Relaxed structures from a DFT study of the reaction O-H* + O-HfCl3* → (O)2HfCl2* + HCl (later ligand exchange; following O-H* + HfCl4 → O-HfCl3* + HCl; the grafted Hf is bonded to two O and one OH of the surface) on hydroxylated monoclinic ZrO2(-111), with 4.5 bridging OH per nm²

They can include metastable forms and reference structures, such as a clean host or a free molecule. Learned potentials proposed many of the starting structures, and made any amorphous part.

A slab (Cl3H11HfO78Zr36), relaxed in r2SCAN+rVV10 with the first 45 atoms held:
129
Lattice="11.9703 0 0 -4.9808 11.1149 0 0 0 25" pbc="T T F"
H 0.136 2.003 6.001
H 6.455 5.707 6.001
H 0.808 9.414 6
H 7.439 2.71 6.131
H 1.79 6.416 6.131
H -3.862 10.115 6.135
O -0.314 2.757 6.399
O 6.005 6.461 6.4
O 0.357 10.167 6.4
O 7.946 3.331 6.665
O 2.297 7.037 6.664
O -3.355 10.739 6.665
O 10.665 0.424 7.316
O 5.014 4.129 7.315
O -0.636 7.834 7.316
O 4.15 0.677 7.63
O 8.146 0.699 7.563
Zr 9.684 2.355 7.648
O -1.501 4.382 7.631
O 2.496 4.404 7.561
Zr 4.033 6.059 7.648
O -3.154 8.109 7.562
O 4.819 8.087 7.63
Zr -1.617 9.764 7.648
Zr 3.741 2.632 8.046
Zr -1.91 6.337 8.046
Zr 4.411 10.042 8.046
Zr 6.226 0.108 8.101
Zr 0.575 3.813 8.1
Zr 6.894 7.518 8.101
O 1.75 2.014 8.175
O 8.07 5.719 8.178
O 2.42 9.424 8.178
Zr 0.501 0.4 8.405
Zr 6.821 4.106 8.405
Zr 1.17 7.811 8.405
O 5.89 2.14 8.743
O 0.24 5.845 8.743
O 6.559 9.55 8.743
O -0.659 2.231 9.026
O 5.661 5.936 9.027
O 0.01 9.641 9.027
O 8.57 3.07 9.241
O 2.919 6.775 9.241
O -2.731 10.48 9.24
O 3.792 3.021 9.998
O -1.844 6.709 9.999
O 4.48 10.471 9.964
O 6.669 0.193 10.301
O 1.044 3.908 10.328
O 7.353 7.587 10.305
O 0.241 0.314 10.536
O 6.572 4.038 10.539
O 0.91 7.723 10.545
Zr 6.216 9.434 10.84
Zr 5.544 2.052 10.856
Zr -0.084 5.73 10.863
O 4.248 0.464 11.035
O -1.407 4.175 11.007
O 4.904 7.871 10.969
Zr -0.25 2.324 11.155
Zr 6.034 6.045 11.169
Zr 2.968 7.261 11.248
Zr 0.382 9.752 11.155
Zr 8.623 3.567 11.262
Zr -2.691 10.974 11.259
O 4.087 5.445 11.428
O -1.554 9.13 11.423
Zr 8.416 0.176 11.536
O 9.771 1.741 11.483
Zr 2.781 3.85 11.644
Zr -2.871 7.556 11.58
O 1.815 1.871 11.889
O 8.104 5.579 11.911
O 2.435 9.309 11.866
O 7.306 2.01 12.059
O 1.655 5.715 12.144
O -4.003 9.364 12.057
O 5.092 10.21 12.396
O 4.581 2.923 12.477
O -1.078 6.62 12.492
O -0.102 3.022 13.113
O 6.128 6.609 13.178
O 0.464 10.217 13.221
O 3.307 7.417 13.387
O -2.307 10.998 13.365
O 8.995 3.698 13.459
O 8.134 0.112 13.67
O 0.136 0.234 13.688
O 2.448 3.76 13.748
O -3.177 7.496 13.701
Zr 2.245 9.222 14.002
Zr 1.518 1.707 14.095
Zr 7.827 5.52 14.061
Zr -3.652 9.53 14.238
Zr 7.851 2.101 14.316
O 6.623 3.869 14.319
Zr 2.141 5.836 14.335
Zr 5.256 10.774 14.302
Zr -1.083 7.04 14.436
O 0.931 7.697 14.443
Zr 4.584 3.32 14.459
Zr -1.166 3.656 14.625
O 4.198 5.293 14.671
Zr -0.722 10.919 14.716
O 9.924 1.682 14.79
O 0.197 5.294 14.813
Zr 4.978 7.327 14.763
O 6.445 8.996 14.752
O 5.819 1.396 14.88
O 3.37 1.707 14.96
O -1.614 9.034 15.018
O -2.314 5.472 15.123
O 4 9.233 15.083
O 0.394 2.63 15.707
O 6.663 6.34 15.74
O -3.549 11.074 15.729
O 1.303 10.241 15.84
O 3.126 6.865 16.031
O 7.867 2.069 16.327
H 0.226 1.96 16.378
H 6.453 5.66 16.394
H 2.729 7.594 16.518
H 1.144 9.6 16.545
H -2.968 11.079 16.503
Hf 6.318 1.155 16.902
Cl 5.104 3.31 17.241
Cl 4.006 0.011 17.408
Cl 7.236 0.026 18.794

A slab (Cl2H10HfO78Zr36), relaxed in r2SCAN+rVV10 with the first 45 atoms held:
127
Lattice="11.9703 0 0 -4.9808 11.1149 0 0 0 25" pbc="T T F"
H 0.136 2.003 6.001
H 6.455 5.707 6.001
H 0.808 9.414 6
H 7.439 2.71 6.131
H 1.79 6.416 6.131
H -3.862 10.115 6.135
O -0.314 2.757 6.399
O 6.005 6.461 6.4
O 0.357 10.167 6.4
O 7.946 3.331 6.665
O 2.297 7.037 6.664
O -3.355 10.739 6.665
O 10.665 0.424 7.316
O 5.014 4.129 7.315
O -0.636 7.834 7.316
O 4.15 0.677 7.63
O 8.146 0.699 7.563
Zr 9.684 2.355 7.648
O -1.501 4.382 7.631
O 2.496 4.404 7.561
Zr 4.033 6.059 7.648
O -3.154 8.109 7.562
O 4.819 8.087 7.63
Zr -1.617 9.764 7.648
Zr 3.741 2.632 8.046
Zr -1.91 6.337 8.046
Zr 4.411 10.042 8.046
Zr 6.226 0.108 8.101
Zr 0.575 3.813 8.1
Zr 6.894 7.518 8.101
O 1.75 2.014 8.175
O 8.07 5.719 8.178
O 2.42 9.424 8.178
Zr 0.501 0.4 8.405
Zr 6.821 4.106 8.405
Zr 1.17 7.811 8.405
O 5.89 2.14 8.743
O 0.24 5.845 8.743
O 6.559 9.55 8.743
O -0.659 2.231 9.026
O 5.661 5.936 9.027
O 0.01 9.641 9.027
O 8.57 3.07 9.241
O 2.919 6.775 9.241
O -2.731 10.48 9.24
O 3.786 3.007 9.998
O -1.841 6.702 9.992
O 4.471 10.428 9.989
O 6.668 0.186 10.31
O 1.043 3.904 10.322
O 7.352 7.593 10.309
O 0.251 0.31 10.537
O 6.558 4.024 10.54
O 0.91 7.723 10.549
Zr 6.204 9.439 10.841
Zr 5.544 2.048 10.87
Zr -0.076 5.724 10.861
O -1.409 4.178 11.021
O 4.913 7.886 11.034
O 4.245 0.457 11.064
Zr -0.266 2.336 11.116
Zr 6.034 6.037 11.175
Zr 0.41 9.736 11.162
Zr -2.667 10.954 11.248
Zr 8.61 3.543 11.271
Zr 2.958 7.281 11.28
O 9.758 1.742 11.429
O 4.084 5.45 11.415
O -1.575 9.12 11.419
Zr 8.421 0.168 11.579
Zr 2.804 3.868 11.632
Zr -2.868 7.523 11.558
O 1.79 1.852 11.885
O 8.092 5.554 11.899
O 2.463 9.312 11.884
O 7.298 1.986 12.06
O 1.652 5.713 12.128
O -4.025 9.366 12.095
O 4.562 2.927 12.484
O -1.093 6.602 12.476
O 5.277 10.37 12.462
O -0.162 2.903 13.109
O 6.098 6.526 13.189
O 0.413 10.131 13.185
O 3.292 7.391 13.413
O -2.427 10.988 13.416
O 8.948 3.651 13.469
O 8.144 0.082 13.67
O 2.423 3.766 13.724
O -3.195 7.416 13.661
Zr 1.513 1.771 14.02
Zr 7.791 5.461 14.068
Zr 2.16 9.248 14.128
Zr -3.655 9.4 14.177
Zr 2.111 5.833 14.344
Zr 7.778 2.04 14.381
O 6.597 3.831 14.392
Zr -1.107 6.993 14.427
O 0.871 7.638 14.395
Zr 5.249 10.729 14.417
Zr 4.546 3.276 14.513
O 0.302 0.149 14.55
Zr -1.215 3.614 14.631
O 5.718 1.397 14.747
O 4.162 5.263 14.736
O 6.449 8.869 14.733
Zr -0.714 10.922 14.709
O 9.908 1.665 14.837
O 0.151 5.249 14.754
Zr 4.945 7.278 14.782
O 3.254 1.688 14.988
O -1.745 9.015 15.045
O -2.345 5.431 15.134
O 4.021 9.227 15.118
O 0.411 2.68 15.703
O 1.281 10.198 15.717
O 6.641 6.287 15.757
O 3.039 6.888 16.032
O 7.779 1.733 16.333
H 0.189 1.986 16.333
H 6.413 5.579 16.376
H 2.617 7.61 16.512
O 4.121 0.06 16.827
Hf 6.205 0.772 16.879
Cl 5.051 3.084 17.19
H -0.845 10.339 17.309
Cl 1.705 11.042 19.039

A slab (Cl2H10HfO78Zr36), relaxed in r2SCAN+rVV10 with the first 45 atoms held:
127
Lattice="11.9703 0 0 -4.9808 11.1149 0 0 0 25" pbc="T T F"
H 0.136 2.003 6.001
H 6.455 5.707 6.001
H 0.808 9.414 6
H 7.439 2.71 6.131
H 1.79 6.416 6.131
H -3.862 10.115 6.135
O -0.314 2.757 6.399
O 6.005 6.461 6.4
O 0.357 10.167 6.4
O 7.946 3.331 6.665
O 2.297 7.037 6.664
O -3.355 10.739 6.665
O 10.665 0.424 7.316
O 5.014 4.129 7.315
O -0.636 7.834 7.316
O 4.15 0.677 7.63
O 8.146 0.699 7.563
Zr 9.684 2.355 7.648
O -1.501 4.382 7.631
O 2.496 4.404 7.561
Zr 4.033 6.059 7.648
O -3.154 8.109 7.562
O 4.819 8.087 7.63
Zr -1.617 9.764 7.648
Zr 3.741 2.632 8.046
Zr -1.91 6.337 8.046
Zr 4.411 10.042 8.046
Zr 6.226 0.108 8.101
Zr 0.575 3.813 8.1
Zr 6.894 7.518 8.101
O 1.75 2.014 8.175
O 8.07 5.719 8.178
O 2.42 9.424 8.178
Zr 0.501 0.4 8.405
Zr 6.821 4.106 8.405
Zr 1.17 7.811 8.405
O 5.89 2.14 8.743
O 0.24 5.845 8.743
O 6.559 9.55 8.743
O -0.659 2.231 9.026
O 5.661 5.936 9.027
O 0.01 9.641 9.027
O 8.57 3.07 9.241
O 2.919 6.775 9.241
O -2.731 10.48 9.24
O 3.783 2.997 9.994
O -1.842 6.701 9.993
O 4.47 10.43 9.99
O 6.665 0.18 10.315
O 1.041 3.907 10.319
O 7.352 7.591 10.309
O 0.249 0.308 10.538
O 6.557 4.022 10.538
O 0.912 7.727 10.549
Zr 6.204 9.44 10.842
Zr 5.55 2.041 10.863
Zr -0.08 5.729 10.86
O -1.408 4.179 11.032
O 4.916 7.884 11.036
O 4.247 0.453 11.091
Zr -0.264 2.337 11.115
Zr 6.04 6.033 11.172
Zr 0.401 9.741 11.189
Zr 8.607 3.538 11.276
Zr 2.964 7.265 11.254
Zr -2.671 10.955 11.257
O 9.761 1.74 11.424
O 4.084 5.446 11.4
O -1.579 9.125 11.424
Zr 8.426 0.179 11.583
Zr 2.796 3.867 11.621
Zr -2.87 7.523 11.56
O 1.784 1.855 11.879
O 8.099 5.546 11.894
O 2.484 9.302 11.866
O 7.3 1.982 12.05
O 1.651 5.72 12.124
O -4.025 9.364 12.095
O 4.557 2.928 12.464
O -1.075 6.626 12.478
O 5.279 10.375 12.467
O -0.18 2.882 13.115
O 6.104 6.516 13.182
O 0.451 10.086 13.227
O 3.28 7.387 13.4
O -2.453 11.003 13.434
O 8.945 3.639 13.479
O 8.132 0.06 13.682
O 2.405 3.771 13.698
O -3.204 7.401 13.652
Zr 1.494 1.77 14.021
Zr 2.224 9.189 14.027
Zr 7.799 5.446 14.064
Zr -3.648 9.392 14.18
Zr 2.112 5.821 14.343
Zr 7.764 2.021 14.429
O 6.589 3.827 14.385
Zr -1.108 6.995 14.432
Zr 5.257 10.72 14.428
Zr 4.543 3.276 14.469
O 0.901 7.649 14.495
O 0.294 0.139 14.573
Zr -1.225 3.604 14.639
O 0.152 5.24 14.734
O 4.163 5.255 14.676
O 6.459 8.853 14.74
O 5.722 1.38 14.751
Zr 4.97 7.261 14.779
Zr -0.744 10.954 14.779
O 9.898 1.646 14.862
O 3.231 1.737 14.983
O -1.747 8.985 15.013
O -2.34 5.432 15.134
O 4.036 9.189 15.092
O 0.4 2.679 15.71
O 6.645 6.27 15.758
O 1.45 10.145 15.84
O 3.107 6.84 16.038
H 0.188 1.988 16.346
O 7.711 1.806 16.356
H 6.418 5.564 16.379
H 2.712 7.573 16.522
H 1.053 9.514 16.454
O 4.299 0.042 16.712
Hf 6.024 0.992 16.991
Cl 4.967 3.257 17.206
Cl 6.665 0.177 19.115

A slab (Cl2H10HfO78Zr36), relaxed in r2SCAN+rVV10 with the first 45 atoms held:
127
Lattice="11.9703 0 0 -4.9808 11.1149 0 0 0 25" pbc="T T F"
H 0.136 2.003 6.001
H 6.455 5.707 6.001
H 0.808 9.414 6
H 7.439 2.71 6.131
H 1.79 6.416 6.131
H -3.862 10.115 6.135
O -0.314 2.757 6.399
O 6.005 6.461 6.4
O 0.357 10.167 6.4
O 7.946 3.331 6.665
O 2.297 7.037 6.664
O -3.355 10.739 6.665
O 10.665 0.424 7.316
O 5.014 4.129 7.315
O -0.636 7.834 7.316
O 4.15 0.677 7.63
O 8.146 0.699 7.563
Zr 9.684 2.355 7.648
O -1.501 4.382 7.631
O 2.496 4.404 7.561
Zr 4.033 6.059 7.648
O -3.154 8.109 7.562
O 4.819 8.087 7.63
Zr -1.617 9.764 7.648
Zr 3.741 2.632 8.046
Zr -1.91 6.337 8.046
Zr 4.411 10.042 8.046
Zr 6.226 0.108 8.101
Zr 0.575 3.813 8.1
Zr 6.894 7.518 8.101
O 1.75 2.014 8.175
O 8.07 5.719 8.178
O 2.42 9.424 8.178
Zr 0.501 0.4 8.405
Zr 6.821 4.106 8.405
Zr 1.17 7.811 8.405
O 5.89 2.14 8.743
O 0.24 5.845 8.743
O 6.559 9.55 8.743
O -0.659 2.231 9.026
O 5.661 5.936 9.027
O 0.01 9.641 9.027
O 8.57 3.07 9.241
O 2.919 6.775 9.241
O -2.731 10.48 9.24
O 3.794 3.025 10
O -1.844 6.708 9.997
O 4.478 10.469 9.966
O 6.672 0.2 10.301
O 1.048 3.904 10.326
O 7.349 7.586 10.304
O 0.244 0.315 10.538
O 6.572 4.037 10.538
O 0.911 7.722 10.548
Zr 6.215 9.433 10.839
Zr 5.545 2.054 10.861
Zr -0.082 5.727 10.861
O 4.246 0.469 11.025
O -1.404 4.172 10.998
O 4.9 7.875 10.973
Zr 0.389 9.748 11.143
Zr -0.248 2.323 11.153
Zr 6.027 6.046 11.169
Zr 8.626 3.568 11.259
Zr 2.962 7.279 11.27
Zr -2.687 10.971 11.254
O 4.081 5.452 11.436
O -1.554 9.124 11.419
Zr 8.413 0.168 11.542
O 9.774 1.742 11.487
Zr 2.784 3.852 11.643
Zr -2.875 7.555 11.575
O 1.826 1.865 11.896
O 8.095 5.579 11.912
O 2.421 9.326 11.894
O 7.313 2.017 12.077
O 1.653 5.708 12.144
O -4.014 9.363 12.059
O 5.107 10.221 12.402
O 4.594 2.945 12.478
O -1.1 6.592 12.489
O -0.077 3.029 13.102
O 6.118 6.607 13.181
O 0.422 10.237 13.185
O 3.308 7.423 13.399
O -2.327 10.974 13.354
O 9.012 3.708 13.451
O 8.151 0.136 13.667
O 0.141 0.236 13.749
O -3.184 7.497 13.697
O 2.467 3.751 13.761
Zr 1.555 1.696 14.098
Zr 7.825 5.532 14.064
Zr 2.18 9.271 14.093
Zr -3.675 9.52 14.242
Zr 7.897 2.113 14.311
Zr 2.139 5.846 14.33
Zr 5.242 10.778 14.307
O 6.656 3.876 14.377
Zr -1.086 7.023 14.43
O 0.901 7.679 14.357
Zr 4.58 3.331 14.465
Zr -1.138 3.661 14.611
O 4.193 5.306 14.712
Zr -0.743 10.821 14.696
O 5.822 1.475 14.775
O 9.948 1.714 14.794
O 0.204 5.294 14.832
Zr 4.953 7.338 14.76
O 6.427 8.997 14.759
O 3.405 1.664 14.978
O -1.64 9.005 15.035
O -2.315 5.464 15.131
O 3.99 9.259 15.104
O 0.424 2.622 15.7
O 6.653 6.356 15.744
O 1.221 10.262 15.72
O -3.471 11.035 15.757
O 3.058 6.902 16.025
O 7.911 1.709 16.357
H 0.242 1.943 16.359
H 6.421 5.647 16.359
H 2.617 7.631 16.475
H -2.908 11.022 16.543
Hf 6.21 0.96 16.624
Cl 5.159 3.234 17.186
Cl -0.875 11.08 17.651
